Relaxed structures: P6/mmm LaGa2(10-12) on I-42m Cu2ZnSiTe4(001)

2 cells of LaGa2(10-12) on 2 of Cu2ZnSiTe4(001), with [10-1-1] along [110]; the film is strained by −1.7% and −2.7% in the plane and +2.0% along its normal. The learned potential PET-MAD placed the film on the substrate, for up to three pairs of terminations. DFT then relaxed up to 6 Å on each side of the interface, with the rest of the substrate held and the rest of the film rigid, and the same atoms of each slab alone.

The strained slab of P6/mmm LaGa2(10-12) alone (28 Ga and 14 La atoms), relaxed in r2SCAN+rVV10:
42
Lattice="5.952 5.952 0 -5.952 5.952 0 0 0 25.6" pbc="T T F"
La 2.101 5.069 6.647
La -0.874 8.046 6.646
Ga -1.448 1.52 7.198
Ga -4.424 4.495 7.199
Ga 2.109 8.053 7.449
Ga -0.867 11.028 7.448
La -1.598 4.346 8.378
La -4.574 7.322 8.378
Ga 0.68 6.624 8.957
Ga -2.295 9.601 8.958
Ga 1.408 4.376 9.621
Ga -1.568 7.352 9.621
La 3.646 6.613 10.31
La 0.67 9.589 10.31
Ga -0.056 2.911 10.898
Ga -3.032 5.887 10.899
Ga -2.271 3.672 11.545
Ga -5.247 6.648 11.546
La -0.007 5.938 12.241
La -2.983 8.914 12.241
Ga 2.241 8.187 12.89
Ga -0.735 11.163 12.89
Ga 2.998 5.967 13.542
Ga 0.022 8.943 13.542
La -0.673 2.292 14.119
La -3.649 5.268 14.119
Ga 1.502 4.47 14.81
Ga -1.474 7.446 14.81
Ga -0.633 5.309 15.703
Ga -3.609 8.285 15.703
La 1.573 7.513 15.988
La -1.403 10.489 15.988
Ga -2.241 3.7 16.588
Ga -5.217 6.676 16.588
Ga 4.438 7.402 17.232
Ga 1.462 10.378 17.232
La 0.68 3.644 18.076
La -2.296 6.62 18.076
Ga 2.856 5.818 18.283
Ga -0.12 8.794 18.283
Ga 0.557 6.495 18.853
Ga -2.42 9.471 18.853

The interface (16 Cu, 28 Ga, 14 La, 8 Si, 32 Te and 8 Zn atoms), relaxed in r2SCAN+rVV10:
106
Lattice="5.952 5.952 0 -5.952 5.952 0 0 0 50.4" pbc="T T F"
Cu -2.992 5.987 7.399
Cu 2.96 5.987 7.399
Te -1.198 1.608 7.535
Te 1.218 4.357 7.535
Te -1.198 7.56 7.535
Te 1.218 10.309 7.535
Zn -2.978 8.921 9.037
Zn 2.974 8.921 9.037
Si -0.004 5.951 9.109
Si 5.948 5.951 9.109
Te -1.465 4.514 10.634
Te 4.487 4.514 10.634
Te -4.492 7.389 10.637
Te 1.46 7.389 10.637
Cu 0 2.976 12.064
Cu -2.976 5.952 12.064
Cu 2.976 5.952 12.064
Cu 0 8.928 12.064
Te -1.536 1.536 13.489
Te -4.416 4.416 13.489
Te 1.536 4.416 13.489
Te -1.536 7.488 13.489
Zn 0 0 15.025
Si -2.976 2.976 15.025
Si 2.976 2.976 15.025
Zn 0 5.952 15.025
Te 1.536 1.536 16.561
Te -1.536 4.416 16.561
Te 4.416 4.416 16.561
Te 1.536 7.488 16.561
Cu 0 2.976 17.987
Cu -2.976 5.952 17.987
Cu 2.976 5.952 17.987
Cu 0 8.928 17.987
Te -1.44 1.44 19.412
Te -4.512 4.512 19.412
Te 1.44 4.512 19.412
Te -1.44 7.392 19.412
Si 0 0 20.948
Zn -2.976 2.976 20.948
Zn 2.976 2.976 20.948
Si 0 5.952 20.948
Te 1.44 1.44 22.484
Te -1.44 4.512 22.484
Te 4.512 4.512 22.484
Te 1.44 7.392 22.484
Cu 0 2.976 23.909
Cu -2.976 5.952 23.909
Cu 2.976 5.952 23.909
Cu 0 8.928 23.909
Te -1.485 1.507 25.28
Te 1.524 4.422 25.323
Te 1.538 10.363 25.337
Te -1.561 7.509 25.366
Si -2.909 2.96 26.82
Si 2.935 3.008 26.93
Zn -5.931 5.962 26.88
Zn 0.081 6.047 26.873
Te -1.683 4.644 28.343
Te 1.913 7.254 28.358
Te -1.461 10.347 28.439
Te 1.355 1.671 28.489
Cu 0.068 8.587 29.395
Cu -0.282 3.155 29.918
Ga -1.322 7.039 30.847
Ga 1.53 10.04 30.935
Ga -1.956 4.614 31.211
Ga 0.965 7.677 31.524
La -4.224 6.983 31.648
La -1.343 9.895 31.73
Ga -0.422 3.106 32.37
Ga 2.496 6.137 32.637
Ga 4.745 6.87 33.201
Ga 1.744 3.899 33.265
La -0.451 6.036 33.77
La 2.613 9.065 33.781
Ga 0.379 11.235 34.138
Ga -2.647 8.295 34.287
Ga -3.486 6.149 35.101
Ga -0.476 9.12 35.066
La 0.265 2.397 35.602
La 3.285 5.361 35.673
Ga -1.97 4.649 36.304
Ga 1.006 7.625 36.304
Ga 0.249 5.405 36.956
Ga 3.225 8.381 36.956
La -1.999 7.653 37.604
La 0.977 10.629 37.604
Ga 1.718 3.937 38.223
Ga 4.694 6.912 38.223
Ga 0.935 1.743 38.926
Ga 3.911 4.719 38.926
La -1.304 3.979 39.451
La 1.672 6.955 39.451
Ga -3.53 6.211 40.176
Ga -0.554 9.187 40.176
Ga -1.283 6.939 40.858
Ga 1.693 9.915 40.858
La 2.403 3.248 41.411
La 5.379 6.224 41.411
Ga 0.171 5.482 42.327
Ga 3.147 8.459 42.327
Ga -0.406 3.08 42.537
Ga 2.57 6.056 42.537
La -2.784 5.469 43.092
La 0.192 8.445 43.092

The strained slab of P6/mmm LaGa2(10-12) alone (28 Ga and 14 La atoms), relaxed in r2SCAN+rVV10:
42
Lattice="5.952 5.952 0 -5.952 5.952 0 0 0 25.6" pbc="T T F"
Ga -1.322 7.017 6.568
Ga 1.654 9.993 6.567
Ga -1.989 4.708 7.154
Ga 0.987 7.684 7.154
La -4.177 6.896 7.428
La -1.201 9.872 7.428
Ga -0.418 3.138 8.252
Ga 2.558 6.114 8.251
Ga 1.825 3.87 8.927
Ga 4.801 6.847 8.928
La -0.354 6.05 9.513
La 2.622 9.026 9.513
Ga -2.587 8.282 10.002
Ga 0.389 11.258 10.002
Ga -3.406 6.126 10.82
Ga -0.43 9.102 10.82
La 0.35 2.372 11.391
La 3.326 5.348 11.391
Ga -1.913 4.634 12.055
Ga 1.063 7.61 12.055
Ga 0.306 5.39 12.708
Ga 3.282 8.366 12.708
La -1.942 7.638 13.355
La 1.034 10.614 13.355
Ga 1.775 3.921 13.975
Ga 4.752 6.897 13.975
Ga 0.993 1.728 14.678
Ga 3.968 4.704 14.678
La -1.246 3.964 15.202
La 1.73 6.94 15.202
Ga -3.473 6.196 15.928
Ga -0.497 9.172 15.928
Ga -1.225 6.924 16.609
Ga 1.751 9.9 16.609
La 2.46 3.232 17.163
La 5.436 6.208 17.163
Ga 0.228 5.467 18.079
Ga 3.204 8.443 18.079
Ga -0.349 3.065 18.289
Ga 2.627 6.041 18.289
La -2.727 5.454 18.844
La 0.249 8.43 18.844
